Relaxed point defects in Cd3TeS2 (Cmc21)

Each is one defect in a periodic cell, named by the atoms that it adds and removes. Nearby atoms may have rearranged, and its site needn't be the most stable one. Unless it was free, the lattice is the bulk crystal's, which may come from another functional.

Na in place of one Cd atom (Cd23NaS16Te8, charge +1), relaxed in r2SCAN:
48
Lattice="0 -7.4515 7.0346 0 -7.4515 -7.0346 12.9662 0 0" pbc="T T T"
Te 6.59 -8.661 -4.498
S 8.718 -4.957 -4.457
S 10.831 -8.678 -4.4
Te 0.024 -5.066 -4.434
S 2.337 -8.729 -4.305
S 4.262 -4.937 -4.345
Cd 6.474 -5.908 -3.751
Cd 0.077 -9.766 -3.747
Cd 4.347 -10.126 -3.577
Cd 8.873 -10.018 -3.468
Cd 2.372 -6.328 -3.456
Cd 10.651 -6.313 -3.466
S 5.005 -10.585 -1.059
S 2.091 -13.728 -0.864
S 10.513 -13.742 -0.901
Te 5.996 -12.831 -0.856
Te 0.141 -10.04 -0.915
S 8.898 -9.884 -0.915
S 10.788 -6.281 -0.914
S 2.151 -6.165 -0.905
Te 6.467 -6.199 -0.925
S 8.774 -2.619 -0.938
S 4.242 -2.509 -0.845
Te 0.03 -2.372 -0.848
Cd 12.786 -12.861 -0.214
Cd 12.894 -5.062 -0.195
Cd 6.716 -8.872 -0.112
Cd 6.537 -1.999 -0.093
Cd 8.677 -12.227 0.018
Cd 4.146 -4.918 0.049
Cd 10.85 -8.623 0.084
Cd 8.831 -5 0.072
Cd 10.633 -1.187 0.1
Cd 2.351 -1.083 0.179
Cd 1.832 -8.258 0.326
Na 2.98 -11.607 0.486
S 10.806 -8.689 2.63
Te 12.94 -5.061 2.626
S 4.218 -5.036 2.574
S 8.686 -4.931 2.621
S 2.243 -8.723 2.714
Te 6.515 -8.68 2.717
Cd 0.005 -9.808 3.386
Cd 6.47 -5.936 3.398
Cd 8.844 -10.055 3.521
Cd 4.25 -10.088 3.639
Cd 10.609 -6.326 3.575
Cd 2.274 -6.321 3.682

Na in place of one Cd atom (Cd47NaS32Te16, charge -1), relaxed in r2SCAN:
96
Lattice="0 -14.903 0 -12.9662 -7.4515 0 0 -7.4515 -14.0692" pbc="T T T"
Cd -10.592 -23.495 -14.015
Cd -2.333 -23.512 -13.989
Cd -8.812 -19.774 -13.994
Cd -4.164 -19.769 -13.982
Cd -2.316 -16.061 -13.993
Cd -10.66 -16.048 -14.006
Cd -4.199 -12.366 -14.006
Na -8.994 -27.143 -13.911
Te -12.959 -27.388 -11.451
S -10.739 -23.566 -11.441
Te -6.493 -23.645 -11.447
S -8.701 -19.834 -11.431
S -4.265 -19.838 -11.424
Te -6.48 -16.194 -11.437
S -10.758 -16.111 -11.434
S -2.211 -16.115 -11.429
Te 0 -12.478 -11.431
S -4.267 -12.387 -11.427
S -2.224 -8.657 -11.428
S -8.695 -12.393 -11.282
Cd -12.952 -24.646 -10.769
Cd -6.485 -20.915 -10.753
Cd -0.004 -9.73 -10.76
Cd -6.494 -13.445 -10.724
Cd -10.636 -21.208 -10.478
Cd -2.317 -21.191 -10.472
Cd -8.811 -17.461 -10.479
Cd -4.161 -17.467 -10.476
Cd -2.335 -13.748 -10.474
Cd -4.173 -10.02 -10.476
Cd -8.81 -24.944 -10.444
Cd -10.622 -13.747 -10.44
S -10.752 -21.142 -7.919
Te -6.488 -21.059 -7.929
S -8.704 -17.418 -7.916
S -4.262 -17.423 -7.916
Te -0.004 -17.335 -7.939
S -10.768 -13.698 -7.877
S -2.222 -13.696 -7.914
Te -6.471 -13.608 -7.893
S -8.7 -9.951 -7.882
S -4.265 -9.968 -7.911
Te -0.008 -9.879 -7.935
S -2.224 -6.242 -7.91
Cd -6.48 -16.349 -7.233
Cd -0.005 -12.619 -7.241
Cd -6.479 -8.893 -7.214
Cd -0.012 -5.167 -7.215
Cd -10.651 -23.508 -6.953
Cd -8.81 -12.332 -6.962
Cd -8.81 -19.785 -6.945
Cd -4.166 -19.785 -6.948
Cd -10.649 -16.065 -6.949
Cd -2.327 -16.061 -6.95
Cd -4.152 -12.33 -6.936
Cd -2.328 -8.607 -6.945
S -8.71 -19.834 -4.4
Te -6.474 -16.194 -4.421
S -10.768 -16.107 -4.403
S -2.22 -16.109 -4.394
Te -0.013 -12.462 -4.428
S -8.706 -12.383 -4.396
S -4.267 -12.377 -4.384
S -10.76 -8.674 -4.408
Te -6.489 -8.738 -4.4
S -2.221 -8.656 -4.39
Te -0.013 -5.02 -4.399
S -4.275 -4.93 -4.4
Cd -6.489 -13.458 -3.714
Cd -0.005 -9.732 -3.687
Cd -0.004 -2.278 -3.701
Cd -6.49 -5.997 -3.649
Cd -10.658 -21.206 -3.438
Cd -8.813 -17.456 -3.437
Cd -4.163 -17.473 -3.422
Cd -10.643 -13.747 -3.434
Cd -2.324 -13.741 -3.433
Cd -8.815 -10.016 -3.424
Cd -4.167 -10.009 -3.423
Cd -2.344 -6.29 -3.424
S -10.854 -21.216 -0.944
S -4.269 -17.421 -0.871
Te -12.949 -17.34 -0.872
S -8.678 -17.304 -0.941
S -10.761 -13.666 -0.882
S -2.25 -13.697 -0.879
Te -6.482 -13.579 -0.892
S -8.698 -9.958 -0.871
S -4.258 -9.964 -0.872
S -2.214 -6.247 -0.875
Te -6.537 -6.128 -0.86
Te -0.021 -2.45 -0.886
Cd -6.491 -16.329 -0.219
Cd -0.007 -12.659 -0.225
Cd -6.473 -8.845 -0.216
Cd -0.013 -5.177 -0.192

One S vacancy (Cd24S15Te8, charge +2), loosely relaxed in r2SCAN:
47
Lattice="0 -7.4515 7.0346 0 -7.4515 -7.0346 12.9662 0 0" pbc="T T T"
Te 0.111 -4.942 -4.494
Te 6.482 -8.828 -4.414
S 2.175 -8.708 -4.394
S 10.735 -8.628 -4.379
S 8.841 -4.883 -4.424
Cd 12.896 -9.784 -3.723
Cd 4.133 -10.008 -3.456
Cd 7.08 -6.33 -3.509
Cd 10.794 -6.252 -3.47
Cd 8.854 -10.064 -3.431
Cd 1.814 -6.596 -3.166
S 2.149 -13.742 -0.965
S 10.729 -13.709 -0.874
Te 6.556 -13.627 -0.876
S 4.259 -9.896 -0.902
S 8.7 -9.937 -0.889
Te 12.937 -9.868 -0.904
S 10.734 -6.241 -0.921
Te 6.456 -6.128 -0.857
Te 12.945 -2.433 -0.864
S 2.166 -6.252 -0.752
S 4.261 -2.49 -0.777
S 8.717 -2.527 -0.848
Cd 4.156 -12.349 -0.643
Cd 12.929 -12.606 -0.286
Cd 6.499 -8.887 -0.227
Cd 12.887 -5.145 -0.152
Cd 6.527 -1.461 -0.188
Cd 8.86 -12.272 0.057
Cd 2.269 -8.662 0.11
Cd 10.635 -8.58 0.078
Cd 4.124 -4.877 0.106
Cd 8.836 -4.884 0.098
Cd 2.266 -1.15 0.1
Cd 10.638 -1.145 0.115
Te 6.521 -8.809 2.599
S 2.16 -8.668 2.643
S 10.733 -8.671 2.622
S 8.705 -4.953 2.638
Te 12.867 -5.033 2.634
S 4.272 -4.948 2.664
Cd 6.517 -6.041 3.298
Cd 12.909 -9.7 3.397
Cd 2.226 -6.258 3.484
Cd 10.589 -6.347 3.624
Cd 8.852 -10.014 3.669
Cd 4.175 -9.425 3.843

One S vacancy (Cd24S15Te8, charge -2), relaxed in r2SCAN:
47
Lattice="0 -7.4515 7.0346 0 -7.4515 -7.0346 12.9662 0 0" pbc="T T T"
S 10.761 -8.689 -4.408
Te 6.483 -8.637 -4.384
Te 12.913 -5.062 -4.388
S 8.606 -4.958 -4.423
Cd 5.934 -5.666 -4.326
S 2.301 -8.387 -4.245
Cd 0.109 -9.591 -3.693
Cd 8.749 -10.03 -3.487
Cd 10.55 -6.293 -3.476
Cd 4.175 -9.985 -3.43
Cd 2.595 -5.756 -3.285
Te 6.388 -6.132 -1.168
Te 6.669 -13.69 -1.123
S 10.833 -13.687 -0.897
S 4.271 -10.09 -0.854
S 8.68 -9.958 -0.906
Te 0.01 -9.877 -0.864
S 10.756 -6.233 -0.893
S 8.724 -2.522 -0.943
S 2.399 -13.613 -0.766
S 4.284 -2.498 -0.762
Te 0.083 -2.409 -0.849
S 2.202 -6.313 -0.719
Cd 0.11 -12.636 -0.179
Cd 6.43 -8.828 -0.227
Cd 6.516 -1.441 -0.163
Cd 0.013 -5.167 -0.114
Cd 8.693 -4.928 -0.061
Cd 10.667 -1.174 0.047
Cd 8.844 -12.344 0.074
Cd 10.63 -8.606 0.064
Cd 4.176 -4.898 0.132
Cd 2.386 -8.686 0.178
Cd 2.412 -1.069 0.225
Cd 4.549 -12.397 0.424
S 8.662 -4.951 2.521
Te 6.197 -8.995 2.605
S 10.691 -8.631 2.639
S 2.208 -8.724 2.734
Te 0.063 -4.96 2.723
S 4.291 -4.949 2.688
Cd 6.493 -6.231 3.132
Cd 12.911 -9.764 3.316
Cd 8.676 -10.01 3.496
Cd 10.628 -6.232 3.568
Cd 2.391 -6.36 3.703
Cd 3.734 -10.699 3.758

One S vacancy (Cd24S15Te8, charge -1, atomic moments summing to 0.5 μB), relaxed in r2SCAN:
47
Lattice="0 -7.4515 7.0346 0 -7.4515 -7.0346 12.9662 0 0" pbc="T T T"
S 10.758 -8.669 -4.401
Te 6.434 -8.624 -4.411
S 8.571 -4.962 -4.408
Te 12.962 -5.041 -4.373
S 2.304 -8.436 -4.294
Cd 5.945 -5.703 -4.146
Cd 0.094 -9.623 -3.705
Cd 8.739 -9.989 -3.482
Cd 10.56 -6.279 -3.465
Cd 4.166 -9.999 -3.398
Cd 2.615 -5.881 -3.399
Te 6.413 -6.135 -1.129
Te 6.595 -13.676 -0.994
S 10.812 -13.668 -0.889
S 8.675 -9.95 -0.902
Te 0.013 -9.87 -0.874
S 10.754 -6.22 -0.888
S 4.255 -2.56 -0.881
S 8.708 -2.516 -0.92
Te 0.045 -2.405 -0.858
S 2.377 -13.638 -0.754
S 4.271 -10.078 -0.817
S 2.23 -6.275 -0.82
Cd 0.091 -12.622 -0.172
Cd 6.442 -8.834 -0.212
Cd 0.025 -5.163 -0.15
Cd 6.468 -1.496 -0.19
Cd 8.717 -4.914 -0.015
Cd 8.843 -12.324 0.085
Cd 2.369 -8.642 0.146
Cd 10.631 -8.597 0.062
Cd 4.185 -4.911 0.139
Cd 10.647 -1.151 0.06
Cd 2.394 -1.131 0.169
Cd 4.439 -12.398 0.414
Te 6.255 -8.933 2.627
S 10.701 -8.63 2.639
S 8.645 -4.932 2.57
S 2.255 -8.764 2.713
Te 0.083 -4.992 2.695
S 4.274 -4.945 2.69
Cd 6.472 -6.157 3.237
Cd 12.925 -9.735 3.317
Cd 8.712 -10.019 3.525
Cd 3.936 -10.654 3.585
Cd 10.639 -6.225 3.568
Cd 2.396 -6.386 3.705

One Te vacancy (Cd24S16Te7, charge +2), relaxed in r2SCAN:
47
Lattice="0 -7.4515 7.0346 0 -7.4515 -7.0346 12.9662 0 0" pbc="T T T"
S 2.183 -8.678 -4.394
Te 6.487 -8.709 -4.398
S 10.791 -8.678 -4.399
S 4.23 -4.9 -4.423
S 8.735 -4.898 -4.422
Cd 6.483 -5.955 -3.765
Cd 0.002 -9.754 -3.592
Cd 4.184 -10.038 -3.457
Cd 8.792 -10.039 -3.456
Cd 2.804 -6.56 -3.264
Cd 10.16 -6.562 -3.269
S 2.231 -13.719 -0.88
S 10.733 -13.719 -0.883
Te 6.483 -13.612 -0.891
S 4.268 -9.968 -0.905
S 8.695 -9.969 -0.904
S 2.225 -6.246 -0.862
Te 6.481 -6.164 -0.939
S 10.739 -6.249 -0.866
Te 0.003 -2.483 -0.905
Cd 12.965 -12.623 -0.829
Te 0 -9.871 -0.758
S 4.273 -2.513 -0.848
S 8.694 -2.515 -0.847
Cd 6.481 -8.897 -0.217
Cd 12.963 -5.209 -0.194
Cd 6.484 -1.431 -0.175
Cd 4.175 -12.322 0.042
Cd 8.79 -12.322 0.042
Cd 2.384 -8.617 0.095
Cd 10.581 -8.62 0.093
Cd 4.198 -4.872 0.084
Cd 8.767 -4.876 0.084
Cd 2.324 -1.185 0.079
Cd 10.646 -1.187 0.074
Te 6.482 -8.764 2.599
S 2.267 -8.661 2.644
S 10.696 -8.661 2.641
S 4.301 -4.927 2.621
S 8.664 -4.927 2.622
Te -0.001 -5.042 2.655
Cd 6.482 -6.043 3.332
Cd 12.964 -9.154 3.481
Cd 2.414 -6.28 3.579
Cd 10.551 -6.28 3.577
Cd 4.205 -10.013 3.662
Cd 8.757 -10.011 3.662

One Te vacancy (Cd24S16Te7, charge -2), loosely relaxed in r2SCAN:
47
Lattice="0 -7.4515 7.0346 0 -7.4515 -7.0346 12.9662 0 0" pbc="T T T"
Te 6.494 -8.778 -4.417
S 2.192 -8.683 -4.399
S 4.203 -4.952 -4.437
S 8.618 -4.921 -4.394
S 10.873 -8.386 -4.27
Cd 1.779 -6.065 -4.206
Cd 6.411 -6.018 -3.722
Cd 12.944 -9.751 -3.63
Cd 4.12 -10.058 -3.471
Cd 8.954 -9.864 -3.454
Cd 11.042 -5.545 -3.458
S 2.13 -6.272 -1.156
S 2.334 -13.75 -0.96
Te 6.574 -13.595 -0.937
S 4.245 -9.935 -0.906
S 8.726 -9.942 -0.881
S 10.795 -6.246 -0.889
Te 6.523 -6.122 -0.874
S 4.295 -2.563 -0.942
Te 0.035 -2.434 -0.903
Te 12.943 -10.109 -0.755
S 8.765 -2.484 -0.84
S 10.952 -13.629 -0.678
Cd 6.488 -8.886 -0.224
Cd 0.051 -5.177 -0.153
Cd 6.495 -1.454 -0.222
Cd 4.036 -4.976 -0.057
Cd 4.206 -12.327 0.037
Cd 2.21 -8.557 0.047
Cd 8.9 -12.325 0.098
Cd 10.71 -8.596 0.114
Cd 8.903 -4.875 0.129
Cd 2.368 -1.181 0.067
Cd 10.734 -1.121 0.209
Cd 0.298 -12.76 0.585
S 4.232 -4.982 2.546
S 1.959 -8.856 2.601
Te 6.406 -8.711 2.617
S 10.691 -8.613 2.689
Te 0.057 -5.043 2.667
S 8.801 -4.869 2.714
Cd 6.512 -5.938 3.255
Cd 12.364 -10.567 3.375
Cd 4.016 -10.012 3.503
Cd 2.345 -6.511 3.538
Cd 8.742 -9.999 3.59
Cd 10.742 -6.286 3.78

One Te vacancy (Cd24S16Te7, charge -1, atomic moments summing to 0.5 μB), relaxed in r2SCAN:
47
Lattice="0 -7.4515 7.0346 0 -7.4515 -7.0346 12.9662 0 0" pbc="T T T"
Te 6.478 -8.769 -4.413
S 2.138 -8.647 -4.416
S 4.231 -4.929 -4.43
S 8.691 -4.902 -4.409
S 10.867 -8.43 -4.334
Cd 1.964 -6.097 -3.873
Cd 6.466 -6.007 -3.716
Cd 12.933 -9.776 -3.613
Cd 10.989 -5.821 -3.567
Cd 4.096 -10.041 -3.481
Cd 8.919 -9.907 -3.465
S 2.149 -6.255 -1.142
S 10.793 -6.229 -0.958
Te 12.954 -2.482 -1.043
Te 6.539 -13.571 -0.931
S 4.23 -9.934 -0.91
S 8.719 -9.926 -0.894
Te 6.51 -6.109 -0.874
S 4.26 -2.532 -0.916
S 2.19 -13.702 -0.829
S 8.733 -2.479 -0.849
S 10.972 -13.613 -0.672
Te 12.934 -10.075 -0.75
Cd 6.472 -8.88 -0.226
Cd 0.03 -5.171 -0.184
Cd 6.473 -1.424 -0.219
Cd 4.171 -12.328 0.033
Cd 2.227 -8.567 0.048
Cd 4.062 -4.938 -0.007
Cd 2.28 -1.201 0.041
Cd 8.896 -12.314 0.06
Cd 10.679 -8.564 0.111
Cd 8.897 -4.867 0.111
Cd 10.718 -1.126 0.12
Cd 0.239 -12.641 0.727
S 1.974 -8.849 2.618
Te 6.435 -8.71 2.616
Te 0.026 -5.041 2.634
S 4.184 -4.993 2.595
S 10.793 -8.699 2.68
S 8.813 -4.91 2.701
Cd 12.693 -10.549 3.154
Cd 6.498 -5.93 3.256
Cd 4.059 -9.989 3.532
Cd 8.786 -9.981 3.593
Cd 2.26 -6.476 3.636
Cd 10.757 -6.343 3.775

One Cd vacancy (Cd23S16Te8, charge -1, atomic moments summing to 0.6 μB), relaxed in r2SCAN:
47
Lattice="0 -7.4515 7.0346 0 -7.4515 -7.0346 12.9662 0 0" pbc="T T T"
Te 6.482 -8.743 -4.396
S 2.213 -8.639 -4.396
S 10.748 -8.637 -4.386
Te 12.965 -5.103 -4.384
S 4.246 -4.937 -4.409
S 8.724 -4.939 -4.397
Cd 12.964 -9.774 -3.695
Cd 6.483 -5.984 -3.711
Cd 4.136 -10.012 -3.436
Cd 8.825 -10.015 -3.426
Cd 2.348 -6.316 -3.296
Cd 10.625 -6.314 -3.277
S 2.169 -13.713 -0.959
S 10.792 -13.719 -0.957
Te 6.482 -13.604 -0.876
S 4.241 -9.976 -0.866
S 8.716 -9.983 -0.857
Te 12.964 -9.878 -0.882
Te 6.482 -6.141 -0.885
S 4.257 -2.506 -0.874
S 8.706 -2.51 -0.866
S 2.132 -6.186 -0.814
S 10.834 -6.194 -0.796
Te 12.959 -2.706 -0.701
Cd 12.96 -12.594 -0.156
Cd 6.478 -8.893 -0.225
Cd 6.48 -1.453 -0.191
Cd 4.096 -4.92 0.04
Cd 8.867 -4.924 0.047
Cd 4.113 -12.357 0.063
Cd 8.851 -12.363 0.075
Cd 2.315 -8.508 0.07
Cd 10.642 -8.519 0.078
Cd 2.25 -1.18 0.064
Cd 10.703 -1.179 0.078
Te 0.005 -4.913 2.258
Te 6.486 -8.757 2.615
S 4.273 -4.927 2.627
S 8.693 -4.927 2.634
S 2.164 -8.669 2.672
S 10.806 -8.67 2.679
Cd 6.483 -6.013 3.325
Cd 0.003 -9.863 3.426
Cd 2.244 -6.234 3.488
Cd 10.735 -6.226 3.486
Cd 4.142 -10.016 3.6
Cd 8.831 -10.015 3.607

One interstitial S atom (Cd24S17Te8, charge -2), loosely relaxed in r2SCAN:
49
Lattice="0 -7.4515 7.0346 0 -7.4515 -7.0346 12.9662 0 0" pbc="T T T"
S 4.375 -7.198 -5.575
S 10.733 -8.697 -4.439
Te 0.05 -5.131 -4.396
S 8.585 -5.023 -4.383
Te 6.755 -9.029 -4.186
S 1.98 -8.896 -4.244
Cd 6.192 -6.078 -3.93
Cd 2.595 -6.366 -3.709
Cd 12.795 -9.908 -3.611
Cd 4.163 -10.004 -3.533
Cd 10.603 -6.331 -3.497
Cd 9.023 -10.257 -3.333
Te 6.586 -13.482 -1.095
S 2.245 -6.276 -1.061
S 2.122 -13.615 -1.029
Te 6.496 -6.184 -1.042
S 10.748 -13.765 -0.871
S 4.261 -10.042 -0.933
S 10.761 -6.234 -0.935
S 8.58 -2.466 -0.865
Te 0.107 -2.379 -0.904
S 8.779 -9.987 -0.796
Te 12.923 -9.888 -0.804
S 4.277 -2.492 -0.839
Cd 0.062 -5.147 -0.358
Cd 6.469 -8.932 -0.316
Cd 12.933 -12.644 -0.19
Cd 4.169 -4.91 -0.081
Cd 2.376 -8.604 -0.022
Cd 8.787 -4.852 -0.033
Cd 10.647 -1.281 0.023
Cd 8.833 -12.368 0.115
Cd 6.312 -1.199 0.056
Cd 4.152 -12.398 0.203
Cd 10.646 -8.549 0.15
Cd 2.437 -1.012 0.236
Te 6.556 -8.642 2.517
S 2.143 -8.525 2.538
S 8.849 -5.054 2.52
Te 12.84 -5.102 2.485
S 4.262 -4.935 2.494
S 10.745 -8.829 2.687
S 4.218 -11.819 2.797
Cd 6.534 -5.905 3.156
Cd 0.077 -9.828 3.301
Cd 2.258 -6.163 3.495
Cd 8.698 -10.101 3.629
Cd 10.657 -6.478 3.619
Cd 4.165 -9.552 3.713

One interstitial S atom (Cd24S17Te8, charge -1, atomic moments summing to 0.6 μB), relaxed in r2SCAN:
49
Lattice="0 -7.4515 7.0346 0 -7.4515 -7.0346 12.9662 0 0" pbc="T T T"
S 4.794 -7.312 -5.044
Te 6.562 -9.488 -4.489
S 10.674 -8.643 -4.466
Te 0.075 -5.154 -4.362
S 8.631 -4.973 -4.444
S 1.973 -8.827 -4.309
Cd 6.245 -5.673 -3.831
Cd 12.756 -9.843 -3.688
Cd 2.646 -6.397 -3.575
Cd 3.988 -10.14 -3.479
Cd 10.62 -6.283 -3.48
Cd 8.995 -10.169 -3.357
Te 6.508 -13.547 -1.038
S 2.254 -6.249 -1.006
Te 6.49 -6.144 -1.047
S 8.715 -2.517 -0.97
S 2.211 -13.662 -0.87
S 10.76 -13.727 -0.894
S 4.243 -10.011 -0.939
Te 12.949 -9.918 -0.875
S 10.763 -6.241 -0.925
Te 0.126 -2.385 -0.898
S 4.287 -2.446 -0.886
S 8.73 -9.962 -0.847
Cd 6.441 -8.892 -0.338
Cd 0.045 -5.142 -0.32
Cd 6.513 -1.367 -0.202
Cd 12.951 -12.641 -0.133
Cd 8.806 -12.362 0.04
Cd 2.345 -8.59 0.001
Cd 4.164 -4.863 -0.02
Cd 8.802 -4.874 0.007
Cd 10.694 -1.23 -0.005
Cd 10.673 -8.586 0.085
Cd 4.193 -12.389 0.204
Cd 2.483 -1.053 0.256
Te 6.524 -8.625 2.502
S 2.055 -8.528 2.546
S 4.155 -5.055 2.538
Te 12.865 -5.061 2.528
S 10.77 -8.781 2.625
S 8.815 -5.034 2.564
S 4.055 -11.791 2.679
Cd 6.488 -5.871 3.194
Cd 0.024 -9.872 3.315
Cd 8.745 -10.046 3.517
Cd 10.667 -6.443 3.592
Cd 2.191 -6.238 3.619
Cd 4.103 -9.513 3.651

One interstitial Te atom (Cd24S16Te9, charge -2), loosely relaxed in r2SCAN:
49
Lattice="0 -7.4515 7.0346 0 -7.4515 -7.0346 12.9662 0 0" pbc="T T T"
Te 4.868 -7.368 -5.109
S 8.653 -4.872 -4.454
S 10.601 -8.614 -4.434
Te 0.048 -5.184 -4.372
S 1.882 -8.797 -4.288
Cd 12.692 -9.818 -3.672
Cd 6.274 -5.465 -3.714
Cd 4.028 -10.069 -3.57
Cd 2.602 -6.289 -3.579
Cd 10.568 -6.254 -3.463
Cd 9.028 -10.286 -3.354
Te 6.569 -13.52 -1.198
S 4.249 -10.034 -0.984
S 2.241 -6.261 -1.015
Te 6.502 -6.109 -0.987
S 8.664 -2.489 -0.96
S 2.184 -13.673 -0.877
S 8.718 -9.92 -0.856
Te 12.915 -9.913 -0.863
S 10.734 -6.22 -0.926
Te 0.049 -2.413 -0.907
S 4.22 -2.443 -0.901
S 10.778 -13.733 -0.825
Cd 6.409 -8.886 -0.311
Cd 0.036 -5.182 -0.314
Cd 0.003 -12.636 -0.142
Cd 6.444 -1.333 -0.132
Cd 8.771 -12.334 0.014
Cd 2.356 -8.622 -0.041
Cd 4.123 -4.847 0.023
Cd 10.635 -1.232 0.038
Cd 10.648 -8.551 0.098
Cd 8.802 -4.823 0.129
Cd 4.253 -12.435 0.216
Cd 2.365 -1.09 0.246
Te 6.646 -2.829 2.368
S 2.014 -8.528 2.504
Te 6.534 -8.476 2.499
S 4.01 -5.098 2.545
Te 12.898 -5.018 2.511
S 10.819 -8.857 2.62
S 9.161 -5.209 2.612
S 4.078 -11.646 2.723
Cd 6.589 -5.631 3.047
Cd 0.069 -9.925 3.303
Cd 8.706 -9.946 3.533
Cd 2.124 -6.263 3.635
Cd 4.116 -9.379 3.654
Cd 10.914 -6.585 3.688

One interstitial Te atom (Cd24S16Te9, charge -1, atomic moments summing to 0.6 μB), loosely relaxed in r2SCAN:
49
Lattice="0 -7.4515 7.0346 0 -7.4515 -7.0346 12.9662 0 0" pbc="T T T"
Te 5.04 -7.608 -4.847
S 8.709 -4.869 -4.466
S 10.601 -8.6 -4.432
Te 0.065 -5.145 -4.366
S 1.862 -8.78 -4.347
Cd 12.682 -9.823 -3.694
Cd 6.408 -5.54 -3.674
Cd 3.969 -10.079 -3.537
Cd 2.544 -6.366 -3.548
Cd 8.983 -10.207 -3.358
Cd 10.616 -6.244 -3.45
Te 6.509 -13.498 -1.085
S 4.261 -9.935 -0.995
S 2.237 -6.221 -0.989
S 8.711 -2.471 -0.999
S 2.216 -13.657 -0.85
S 8.704 -9.904 -0.867
Te 12.928 -9.895 -0.886
S 10.729 -6.185 -0.911
Te 6.505 -6.064 -0.929
Te 0.041 -2.392 -0.909
S 4.217 -2.448 -0.945
S 10.78 -13.699 -0.824
Cd 6.439 -8.826 -0.291
Cd 0.025 -5.147 -0.291
Cd 6.462 -1.343 -0.302
Cd 0.01 -12.606 -0.129
Cd 8.794 -12.308 0.01
Cd 2.322 -8.575 -0.026
Cd 4.124 -4.825 0.048
Cd 10.645 -1.193 0.043
Cd 4.206 -12.296 0.089
Cd 10.659 -8.532 0.062
Cd 8.815 -4.786 0.143
Cd 2.364 -1.092 0.198
Te 6.676 -2.818 2.208
S 2.055 -8.574 2.522
Te 6.504 -8.561 2.53
Te 12.877 -5.04 2.539
S 4.129 -11.895 2.612
S 10.817 -8.793 2.587
S 4.017 -5.066 2.591
S 9 -5.175 2.664
Cd 6.489 -5.745 3.133
Cd 0.032 -9.887 3.307
Cd 8.764 -9.95 3.506
Cd 4.102 -9.602 3.577
Cd 2.126 -6.304 3.645
Cd 10.82 -6.532 3.69

One interstitial Cd atom (Cd25S16Te8, charge +2), relaxed in r2SCAN:
49
Lattice="0 -7.4515 7.0346 0 -7.4515 -7.0346 12.9662 0 0" pbc="T T T"
Cd 4.432 -7.356 -5.715
S 2.352 -8.577 -4.517
Te 12.936 -5.021 -4.489
Te 6.55 -8.778 -4.422
S 10.776 -8.643 -4.427
S 4.278 -5.008 -4.45
S 8.738 -4.936 -4.422
Cd 0.026 -9.728 -3.786
Cd 6.596 -5.952 -3.605
Cd 4.178 -10.089 -3.432
Cd 9.024 -10.136 -3.404
Cd 10.66 -6.292 -3.428
Cd 2.199 -6.215 -3.361
Te 0.035 -9.86 -0.974
Te 12.812 -2.508 -0.974
S 2.241 -13.706 -0.861
S 10.719 -13.664 -0.924
S 8.688 -9.987 -0.908
S 4.268 -9.808 -0.918
S 10.727 -6.266 -0.893
S 2.191 -6.206 -0.853
S 8.772 -2.557 -0.917
S 4.252 -2.505 -0.89
Te 6.391 -13.647 -0.849
Te 6.466 -6.119 -0.846
Cd 12.947 -12.598 -0.271
Cd 6.58 -1.579 -0.314
Cd 6.53 -8.851 -0.195
Cd 12.916 -5.212 -0.172
Cd 2.111 -1.276 -0.144
Cd 4.081 -12.097 -0.037
Cd 10.655 -8.634 0.031
Cd 8.789 -12.339 0.073
Cd 2.274 -8.557 0.106
Cd 4.13 -4.869 0.096
Cd 8.825 -4.902 0.094
Cd 10.614 -1.086 0.068
Te 6.504 -8.801 2.624
S 2.21 -8.684 2.647
S 10.756 -8.649 2.575
Te 0.009 -5.012 2.63
S 4.257 -4.962 2.643
S 8.657 -4.968 2.648
Cd 12.939 -9.751 3.25
Cd 6.448 -6.072 3.303
Cd 4.168 -9.985 3.579
Cd 8.87 -10.029 3.562
Cd 2.311 -6.316 3.594
Cd 10.637 -6.311 3.562

Cd in place of one S atom (Cd25S15Te8, charge +4), loosely relaxed in r2SCAN:
48
Lattice="0 -7.4515 7.0346 0 -7.4515 -7.0346 12.9662 0 0" pbc="T T T"
Te 0.201 -4.935 -4.555
S 8.928 -4.914 -4.363
Te 6.466 -8.844 -4.301
S 2.238 -8.746 -4.319
S 10.806 -8.707 -4.345
Cd 0.011 -9.866 -3.761
Cd 7.098 -6.32 -3.476
Cd 8.857 -10.086 -3.402
Cd 10.706 -6.41 -3.398
Cd 4.154 -10.075 -3.324
Cd 1.914 -6.596 -3.195
S 2.163 -13.744 -0.956
Te 6.723 -13.717 -0.872
S 10.641 -13.747 -0.87
S 8.693 -9.924 -0.864
Te 0.006 -9.833 -0.885
S 10.814 -6.262 -0.899
Cd 4.346 -12.563 -0.815
Te 6.462 -6.206 -0.808
S 2.223 -5.938 -0.841
S 8.717 -2.578 -0.776
Te 12.961 -2.352 -0.811
S 4.104 -10.027 -0.677
S 4.282 -2.445 -0.713
Cd 12.822 -12.712 -0.472
Cd 6.458 -8.96 -0.153
Cd 12.872 -5.038 -0.116
Cd 6.553 -1.504 -0.068
Cd 2.233 -8.21 0.023
Cd 8.884 -12.21 0.136
Cd 10.588 -8.573 0.14
Cd 8.854 -4.948 0.1
Cd 4.285 -4.796 0.213
Cd 10.604 -1.173 0.155
Cd 2.301 -1.142 0.181
Cd 2.106 -11.007 0.898
Te 6.559 -8.879 2.641
S 2.199 -8.788 2.58
S 8.739 -4.951 2.63
S 10.717 -8.704 2.656
Te 12.9 -5.121 2.673
S 4.338 -5.003 2.771
Cd 6.618 -6.118 3.305
Cd 12.87 -9.66 3.485
Cd 2.274 -6.309 3.472
Cd 10.555 -6.378 3.626
Cd 8.873 -10.056 3.761
Cd 4.234 -9.444 3.907
